Relaxed structures: amorphous Sb30As10Te42Se18

A learned potential made each cell by melting and quenching, and DFT then relaxed it at 0 K.

A cell of the glass, with its volume free (10 As, 30 Sb, 18 Se and 42 Te atoms), relaxed in r2SCAN+rVV10:
100
Lattice="14.8742 0 0 0 14.8742 0 0 0 14.8742" pbc="T T T"
As 0.581 1.649 0.237
Sb 2.435 7.219 0.164
Se 11.643 7.436 0.196
Se 8.96 3.427 0.557
As 2.787 0.717 0.94
Te 1.359 11.949 1.042
Te 9.508 13.854 1.104
Te 4.529 5.234 1.204
Sb 5.855 7.917 1.53
Te 11.924 11.023 1.544
Te 0.46 5.789 1.613
Te 13.741 0.407 1.735
Se 12.426 4.108 1.781
Se 6.895 10.601 1.848
Sb 13.409 8.407 1.944
Sb 9.28 9.53 1.874
Sb 10.387 5.857 2.013
Sb 6.805 13.868 2.015
Sb 10.648 2.243 2.224
Te 6.578 1.781 2.29
Te 3.324 8.766 2.743
As 0.038 13.208 2.933
Te 1.978 3.262 3.135
As 3.1 5.756 3.414
Te 7.349 7.181 3.796
Se 11.568 7.278 3.994
Te 2.173 14.356 3.972
Te 0.309 10.285 4.409
Te 9.654 3.723 4.452
As 9.051 13.002 4.492
Se 11.265 13.841 4.49
Sb 4.41 2.18 4.557
Te 9.412 10.365 4.708
Sb 12.429 4.848 4.916
Sb 6.504 9.733 4.919
Sb 3.088 11.48 5.207
Te 4.855 4.845 5.306
Sb 12.59 11.323 5.301
Se 5.677 12.688 5.255
Se 0.084 6.221 5.493
Te 13.966 2.121 5.939
Sb 1.358 3.899 6.194
Se 3.808 9.047 6.182
As 9.312 0.786 6.343
Sb 1.057 14.667 6.703
Te 6.73 1.333 6.908
As 8.886 13.3 6.951
Te 3.277 1.516 7.216
Sb 9.179 7.157 7.178
Se 13.341 12.929 7.202
Se 7.081 8.901 7.37
Te 12.425 9.234 7.417
As 6.408 13.608 7.354
Te 7.784 4.742 7.605
Se 2.577 12.428 7.592
Te 11.679 5.148 7.708
Sb 0.047 10.855 7.917
Sb 14.061 6.744 7.976
Te 10.334 1.64 8.638
Se 1.65 8.405 8.744
Sb 3.99 9.702 8.772
Sb 9.078 10.421 8.873
Sb 13.673 2.559 8.969
Te 0.977 4.397 9.101
Se 0.239 0.356 9.456
Se 9.437 7.903 9.695
Te 4.843 7.304 10.026
Te 9.339 14.557 10.319
Te 5.175 3.436 10.376
Sb 7.451 5.293 10.387
Te 6.832 11.259 10.447
Se 11.232 10.822 10.591
Se 3.849 14.627 10.649
Te 0.052 11.667 10.684
Sb 11.938 13.291 10.694
As 5.932 0.945 10.835
Te 12.948 7.475 11.05
Sb 1.996 1.524 11.226
Sb 0.8 8.819 11.26
Te 10.151 4.625 11.413
Sb 6.698 8.681 11.686
Te 13.782 3.395 11.975
Te 2.906 10.87 11.95
Te 1.847 6 12.364
Sb 9.458 2.453 12.984
Te 0.456 14.761 13.027
Te 12.143 1.555 13.204
Te 6.222 5.217 13.307
Sb 14.041 6.264 13.413
Sb 8.892 13.015 13.377
Se 11.856 13.058 13.367
Sb 6.236 1.358 13.532
Sb 11.85 10.382 13.49
Te 4.85 9.652 13.611
Te 8.997 10.163 13.736
Te 3.601 2.331 13.859
Te 5.922 13.422 14.089
Te 0.069 9.007 14.321
As 2.542 13.595 14.298
Te 8.068 6.838 14.535

A cell of the glass, with its volume free (10 As, 30 Sb, 18 Se and 42 Te atoms), relaxed in r2SCAN+rVV10:
100
Lattice="14.9647 0 0 0 14.9647 0 0 0 14.9647" pbc="T T T"
Te 5.653 7.768 0.037
Te 14.739 14.105 0.001
Te 8.829 4.873 0.351
Sb 7.2 13.523 0.489
Se 12.762 2.531 0.591
Te 9.902 12.228 0.767
Sb 2.582 0.407 1.469
Te 3.818 11.024 1.57
As 14.289 6.524 1.839
As 13.828 0.807 1.89
Se 1.412 3.575 1.873
Sb 11.691 7.176 1.917
Sb 14.897 9.381 2.012
Te 9.417 0.708 2.088
As 6.427 8.88 2.307
Se 4.82 1.653 2.352
Se 8.519 7.648 2.404
Se 4.691 5.492 2.579
Te 11.8 14.408 2.903
Se 12.38 9.432 3.049
Te 14.715 12.306 3.115
Te 6.204 12.777 3.147
As 0.433 5.1 3.54
Sb 3.464 3.436 3.611
Sb 8.472 11.145 3.631
Sb 10.364 3.089 3.672
Sb 2.336 13.365 3.686
Te 2.943 9.392 3.766
Te 7.638 3.911 3.865
Sb 5.019 7.487 4.226
Te 13.693 3.325 4.445
Te 11.232 5.9 4.498
Sb 8.441 6.535 4.745
Se 9.834 12.766 5.131
Te 1.24 0.542 5.155
Sb 8.296 14.886 5.53
Se 7.396 9.781 5.748
Te 14.593 7.264 5.956
Te 10.476 1.661 6.186
Te 13.193 13.223 6.255
Sb 14.459 10.59 6.49
Se 5.866 1.999 6.596
Te 11.018 8.983 6.599
Se 1.758 11.932 6.782
Te 2.167 3.946 6.919
Sb 2.247 6.744 6.88
Sb 5.767 11.426 6.939
Sb 7.747 3.792 7.133
Sb 14.067 4.235 7.107
Se 4.054 9.46 7.323
As 0.684 14.017 7.293
Te 5.884 5.888 7.63
Te 11.273 5.01 7.972
Se 8.024 14.146 8.04
Te 3.796 14.245 8.132
Te 13.628 1.622 8.219
As 9.13 9.36 8.445
Sb 12.498 7.526 8.519
Te 11.456 12.87 8.483
As 5.703 1.191 8.869
Se 14.245 10.109 9.066
Te 7.984 7.075 9.174
Sb 1.592 2.044 9.336
Sb 9.658 0.717 9.408
Te 2.208 7.249 9.677
As 4.094 9.189 9.715
Te 6.62 11.278 9.671
Te 7.908 2.915 9.911
Sb 13.701 12.472 10.107
Te 4.267 3.083 10.153
Sb 12.657 3.441 10.498
Te 10.504 8.458 10.511
Se 2.679 10.998 10.546
Sb 4.466 12.887 10.598
Te 0.427 4.148 10.913
As 9.879 12.055 11.165
Te 1.581 14.892 11.492
Te 12.666 0.763 11.852
Te 8.81 14.378 11.879
Te 6.027 5.614 12.109
Sb 4.401 1.058 12.407
Te 12.164 11.777 12.393
As 8.457 10.371 12.517
Te 12.028 5.222 12.832
Te 14.486 7.802 12.907
Sb 9.753 3.474 13.047
Sb 2.43 8.256 13.186
Sb 0.036 1.445 13.302
Te 6.363 11.549 13.515
Sb 7.963 7.031 13.599
Se 3.222 2.947 13.728
Te 6.964 1.783 13.783
Sb 10.968 1.071 14.255
Sb 5.503 4.071 14.507
Sb 0.015 5.332 14.509
Se 9.627 9.952 14.566
Te 1.766 10.597 14.661
Te 4.09 13.784 14.699
Se 13.329 9.15 14.77
Se 2.448 6.374 14.941

A cell of the glass, with its volume free (10 As, 30 Sb, 18 Se and 42 Te atoms), relaxed in r2SCAN+rVV10:
100
Lattice="14.8373 0 0 0 14.8373 0 0 0 14.8373" pbc="T T T"
Se 3.001 3.654 0.047
As 6.823 14.279 0.093
Se 10.472 7.638 0.658
Se 2.903 7.986 1.034
Se 5.096 10.882 1.044
Te 0.943 11.296 1.118
Sb 1.517 1.906 1.28
Te 6.689 3.575 1.39
Te 7.097 7.584 1.458
Se 13.301 14.265 1.597
Sb 12.884 8.251 1.691
Te 3.916 0.514 1.95
Te 9.05 11.523 2.13
Te 13.947 5.624 2.376
Sb 4.633 6.508 2.372
Sb 6.464 12.629 2.39
Sb 12.114 1.571 2.632
Sb 3.196 10.029 2.643
Te 7.501 1.47 2.957
Se 10.513 4.167 3.119
Sb 14.38 12.64 3.29
Sb 1.414 6.775 4.162
Te 7.721 10.123 4.213
Te 10.915 7.671 4.267
Te 0.129 9.427 4.385
Te 1.61 14.328 4.351
Te 3.109 3.917 4.483
Se 7.365 5.426 4.551
Se 4.369 7.859 4.583
Te 10.589 0.254 4.657
Te 14.107 2.301 4.718
Sb 12.317 5.16 4.799
Sb 5.442 1.365 5.129
Sb 8.901 3.241 5.085
Se 11.636 11.457 5.233
Te 3.294 12.232 5.211
Se 6.935 14.145 5.77
Sb 5.292 5.364 6.234
Sb 12.496 9.174 6.222
Sb 9.179 11.599 6.198
Sb 8.561 7.547 6.437
Sb 12.384 1.107 6.743
Te 0.331 6.303 6.692
Sb 1.43 3.487 6.797
Se 10.687 4.08 7.03
Te 14.064 13.677 7.047
Te 5.837 10.385 7.156
Te 6.592 2.896 7.269
Te 3.007 0.869 7.428
Sb 5.03 13.111 7.355
Sb 1.894 9.991 7.488
Te 9.902 9.565 8.042
As 10.024 6.066 8.195
Se 6.515 7.111 8.211
As 12.209 12.557 8.635
Se 10.373 14.164 8.565
Te 14.287 10.033 8.849
Te 3.227 4.495 8.939
Te 3.205 7.973 9.235
Se 2.853 11.857 9.153
Te 14.24 2.288 9.348
As 7.881 5.287 9.36
Sb 1.159 0.033 9.498
As 4.471 2.259 9.646
Sb 4.759 10.235 10.042
Te 14.182 6.157 10.158
Te 9.343 2.918 10.602
Te 7.152 14.832 10.886
Se 8.384 11.113 10.976
Te 13.209 13.32 11.003
Sb 1.018 3.98 11.056
Te 11.339 4.866 11.193
Sb 8.771 6.955 11.339
Sb 1.132 8.163 11.307
Te 11.647 9.152 11.341
Sb 9.831 13.68 11.273
Te 2.864 1.283 11.511
Te 5.497 4.194 11.494
Se 1.813 12.274 12.244
Te 6.296 8.194 12.296
Sb 13.737 10.792 12.346
As 7.706 3.19 12.637
Se 2.431 6.235 12.615
Te 11.789 0.666 12.677
Te 3.256 10.207 12.735
Te 5.684 13.266 12.741
As 7.669 11.162 13.149
As 8.531 5.389 13.493
Te 14.348 3.519 13.722
Te 13.887 7.566 13.821
Sb 10.178 9.545 13.758
Se 0.925 0.284 14.127
Sb 11.718 4.732 14.071
As 6.303 6.289 14.151
Te 9.174 13.322 14.261
Sb 5.025 2.005 14.531
Te 10.369 2.234 14.548
As 0.88 5.793 14.489
Sb 2.625 13.239 14.55
Te 12.185 11.254 14.762

A cell of the glass, with its volume free (10 As, 30 Sb, 18 Se and 42 Te atoms), relaxed in r2SCAN+rVV10:
100
Lattice="14.9545 0 0 0 14.9545 0 0 0 14.9545" pbc="T T T"
Sb 6.481 1.053 0.177
Sb 11.365 6.78 0.317
As 12.827 13.528 0.273
As 2.543 4.681 0.383
Te 5.918 9.82 0.55
Te 0.879 2.773 1.068
Se 3.618 0.335 1.247
Te 9.498 9.071 1.202
Te 7.313 13.56 1.317
Sb 0.522 6.037 1.563
Te 12.156 10.107 1.593
Se 9.778 5.195 1.674
Sb 11.403 3.208 1.945
Sb 4.644 13.031 2.069
As 11.871 14.898 2.104
Se 1.977 8.118 2.369
Te 0.007 11.497 2.664
Te 6.747 3.009 2.796
Se 3.579 4.92 3.151
Se 13.955 0.207 3.296
Te 12.88 7.961 3.304
Sb 5.059 9.453 3.261
Te 6.578 7.037 3.557
Te 10.782 13.028 3.605
As 1.226 4.509 3.705
Se 13.09 4.235 3.827
Sb 4.231 2.486 3.992
Sb 8.846 8.659 4.041
Te 10.029 1.769 4.118
Te 7.23 11.029 4.108
Sb 0.424 9.133 4.184
Te 5.151 14.125 4.646
Sb 13.377 12.809 4.771
Sb 8.026 3.389 5.363
Se 9.526 5.853 5.364
Se 2.797 13.478 5.485
Sb 12.753 1.898 5.593
Sb 12.065 5.869 5.715
Te 1.054 6.01 5.99
Sb 3.874 6.463 6.112
Te 11.71 10.318 6.054
Se 4.941 3.377 6.347
Te 3.52 9.301 6.269
Te 0.788 1.543 6.694
Te 7.812 0.591 6.779
Te 9.349 11.626 7.006
Te 12.233 14.438 7.314
Se 7.675 8.596 7.42
Te 0.46 11.915 7.413
As 3.13 12.25 7.564
Te 6.299 12.259 7.623
Te 12.304 3.853 7.727
As 7.18 6.246 7.719
As 4.069 1.41 7.756
Te 12.425 8.486 8.114
Sb 9.33 3.179 8.394
Sb 5.439 9.569 8.393
Sb 0.713 3.595 8.688
Sb 9.875 13.939 8.837
As 6.261 0.818 8.874
Te 4.778 6.439 8.884
Sb 0.173 14.528 8.853
Se 6.862 3.099 9.452
Te 3.054 14.052 9.49
Te 3.312 2.979 9.685
Te 8.933 5.792 9.669
Sb 13.935 10.311 9.821
Sb 9.48 10.379 10.012
Te 1.2 8.501 10.146
Te 13.307 6.034 10.307
Te 10.606 1.585 10.407
Se 14.383 2.09 10.414
Te 7.064 11.778 10.427
Se 11.167 12.343 10.574
Te 0.306 12.734 11.717
Sb 11.267 4.827 11.897
As 7.13 7.952 11.934
Sb 2.754 11.14 11.853
Sb 7.931 2.871 12.05
Se 12.773 9.338 12.094
Te 4.497 8.288 12.232
Te 6.537 0.407 12.278
Sb 14.828 7.232 12.39
Se 2.633 1.09 12.539
Te 1.977 5.022 12.494
Te 8.334 10.163 12.794
Sb 0.483 2.576 12.854
Se 10.159 6.96 12.938
Sb 9.972 14.485 12.922
Te 5.786 4.294 13.249
Te 12.722 0.34 13.266
Se 4.104 12.815 13.465
Sb 14.022 10.994 13.696
Te 12.948 4.437 14.132
Te 1.624 9.807 14.123
Sb 7.093 6.577 14.293
Sb 2.097 14.225 14.286
Te 9.312 1.724 14.697
Se 10.741 12.483 14.679
As 4.639 7.662 14.771

A cell of the glass, with its volume free (10 As, 30 Sb, 18 Se and 42 Te atoms), relaxed in r2SCAN+rVV10:
100
Lattice="14.9873 0 0 0 14.9873 0 0 0 14.9873" pbc="T T T"
Te 10.275 3.891 0.113
Se 5.158 10.183 0.144
Te 3.589 0.106 0.238
Sb 3.852 7.094 0.18
Sb 7.745 9.526 0.154
Te 14.257 4.566 0.268
Sb 6.258 13.681 0.281
Sb 5.299 2.885 0.607
Te 1.222 7.963 0.764
Te 12.674 7.385 0.92
Te 6.891 5.281 1.132
Te 8.801 12.03 1.114
As 10.826 9.269 1.235
As 12.46 2.971 1.27
Te 7.528 0.866 1.575
Se 14.338 12.94 1.866
Te 0.629 1.137 2.011
Sb 1.449 3.887 2.129
Te 10.741 14.883 2.488
Sb 5.038 10.063 2.765
Te 2.716 11.576 2.844
Sb 14.166 10.484 2.884
Te 3.891 7.344 3.045
Sb 3.552 0.057 3.077
Te 9.451 7.521 3.103
Se 11.607 10.503 3.171
Te 4.26 2.869 3.264
As 6.535 6.652 3.328
As 11.94 6.782 3.403
Te 11.743 4.143 3.552
As 12.94 13.85 3.597
Te 6.302 14.207 3.588
As 13.88 1.127 4.032
Sb 14.793 4.28 4.984
Te 0.708 7.045 5.139
Te 8.769 1.843 5.37
Te 6.263 5.069 5.378
Se 14.225 11.219 5.413
Sb 2.358 12.009 5.722
Se 7.35 9.231 5.757
Te 10.209 13.011 5.814
Se 0.152 0.215 5.871
Se 4.967 12.5 6.04
Te 2.191 3.272 6.256
Se 10.147 5.412 6.328
Se 11.991 8.447 6.515
Se 2.579 9.557 6.51
Se 13.106 3.371 6.818
Sb 8.026 14.483 6.792
Sb 14.546 9.035 6.887
Sb 7.607 6.922 7.127
Te 4.999 1.338 7.42
Sb 3.433 5.502 7.642
Sb 5.743 10.107 7.61
Sb 9.939 10.816 7.608
Sb 9.794 3.044 7.692
As 14.394 1.594 7.792
As 12.236 0.38 8.11
Sb 11.594 6.535 8.245
Se 2.117 13.76 8.346
Sb 4.685 13.655 8.534
Se 7.55 4.24 8.602
Te 0.837 6.373 8.632
Sb 13.461 13.034 8.817
Te 7.674 11.655 9.074
Sb 2.629 1.574 9.222
Te 5.57 7.562 9.244
Te 8.791 0.498 9.361
Se 9.591 7.835 9.36
Sb 2.617 9.258 9.521
Se 11.292 11.867 9.682
Sb 6.346 2.192 9.995
Te 3.883 4.156 10.146
Se 0.447 10.625 10.379
Se 4.22 11.099 10.588
Sb 11.808 1 10.715
Se 10.467 4.281 10.795
Te 13.689 3.172 10.922
Sb 8.345 5.83 10.965
As 0.725 5.926 11.222
Te 4.137 0.318 11.349
Te 13.473 7.353 11.272
Sb 2.101 12.561 11.307
As 13.12 13.719 11.438
Te 1.052 2.012 11.931
Sb 10.73 9.185 11.959
Te 2.561 7.688 12.092
Te 8.011 10.207 12.363
Te 7.335 14.195 12.673
Te 7.012 3.635 12.762
Sb 11.909 5.172 12.817
Te 14.985 14.68 12.976
Sb 0.476 9.343 13.283
Te 9.736 6.986 13.472
Te 8.941 1.667 13.617
Sb 9.879 12.665 13.563
Te 12.176 10.644 14.03
Te 1.99 11.568 14.029
Te 2.9 4.403 14.613
Te 11.399 14.85 14.789

A cell of the glass, with its volume free (10 As, 30 Sb, 18 Se and 42 Te atoms), relaxed in r2SCAN+rVV10:
100
Lattice="14.8764 0 0 0 14.8764 0 0 0 14.8764" pbc="T T T"
Sb 11.256 5.657 0.064
Se 2.543 13.204 0.09
Sb 0.318 6.514 0.212
Te 5.031 14.278 0.449
Se 9.985 3.366 0.824
Te 7.537 0.998 0.879
Te 14.555 3.861 1.045
Sb 4.539 2.387 1.215
Te 5.113 5.586 1.248
As 11.076 14.602 1.265
As 8.467 11.065 1.659
Te 3.837 10.649 2.19
As 0.149 14.391 2.226
Sb 12.483 9.105 2.294
Te 1.917 2.825 2.518
Te 7.52 5.367 2.615
Te 1.482 7.245 2.714
Te 10.873 11.426 2.674
Te 14.649 11.756 2.652
As 9.187 0.232 2.769
Se 10.56 7.422 2.759
Se 7.603 9.249 2.963
Sb 4.141 13.708 3.165
As 12.665 14.701 3.191
Sb 9.974 2.733 3.518
Se 12.493 2.17 3.854
Te 4.548 1.66 3.959
Sb 3.7 5.39 4.007
Sb 13.995 6.251 4.027
Sb 1.782 10.323 4.144
Se 6.474 13.082 4.079
Sb 5.788 10.547 4.332
Se 4.228 7.852 4.94
Te 6.438 4.295 4.99
Sb 10.664 7.659 5.406
Se 11.476 5.113 5.579
Te 13.388 8.577 5.553
Te 0.674 0.636 5.712
Se 11.62 13.407 5.884
Se 9.39 10.452 6.039
Te 2.802 12.16 6.034
Te 0.182 4.668 6.181
Sb 14.767 12.827 6.331
Te 9.318 1.927 6.476
Te 7.554 6.346 6.639
Te 2.94 4.444 6.699
Sb 11.887 0.879 7.06
Sb 4.176 7.535 7.546
Te 5.499 10.207 7.779
Te 5.632 2.581 7.935
As 10.773 4.837 7.912
Te 1.574 8.656 7.868
Sb 10.453 11.966 7.886
Te 7.383 13.238 7.95
Sb 8.149 9.068 8.043
Se 12.823 10.717 8.288
Sb 1.115 0.832 8.489
Se 12.78 3.813 8.687
Sb 14.628 6.502 8.744
Te 11.102 7.402 8.793
Se 14.615 13.529 8.843
Te 3.722 14.329 8.883
Sb 8.073 1.068 8.981
Sb 6.424 5.229 9.246
Te 10.924 14.774 9.603
Te 1.575 4.702 10.019
As 9.199 10.55 10.049
Te 8.773 3.876 10.283
As 7.784 12.466 10.427
Sb 4.208 2.128 10.547
Sb 12.421 9.89 10.762
Te 7.187 7.898 10.853
Sb 5.68 10.711 10.939
Sb 11.662 2.439 10.964
Se 3.539 8.244 11.013
Se 14.328 8.054 11.135
Sb 1.448 9.897 11.073
Te 3.478 12.705 11.179
Se 14.053 1.46 11.491
Te 9.827 7.024 11.452
Te 6.339 0.639 11.711
Te 5.153 4.538 11.98
Te 13.807 12.055 11.99
Te 12.318 5.186 12.327
Sb 0.309 3.645 12.442
Sb 7.556 3.075 12.784
Te 10.05 0.84 12.894
Te 2.605 1.888 13.226
As 1.494 14.34 13.185
Se 9.799 12.135 13.324
Sb 3.853 8.057 13.617
Te 6.055 10.798 13.834
Se 2.503 5.699 14.018
Te 1.608 9.725 13.957
Te 8.631 6.268 14.143
Sb 8.808 9.821 14.128
Te 12.046 8.972 14.326
Sb 12.162 11.844 14.368
Te 14.217 14.871 14.706
As 11.569 1.777 14.812
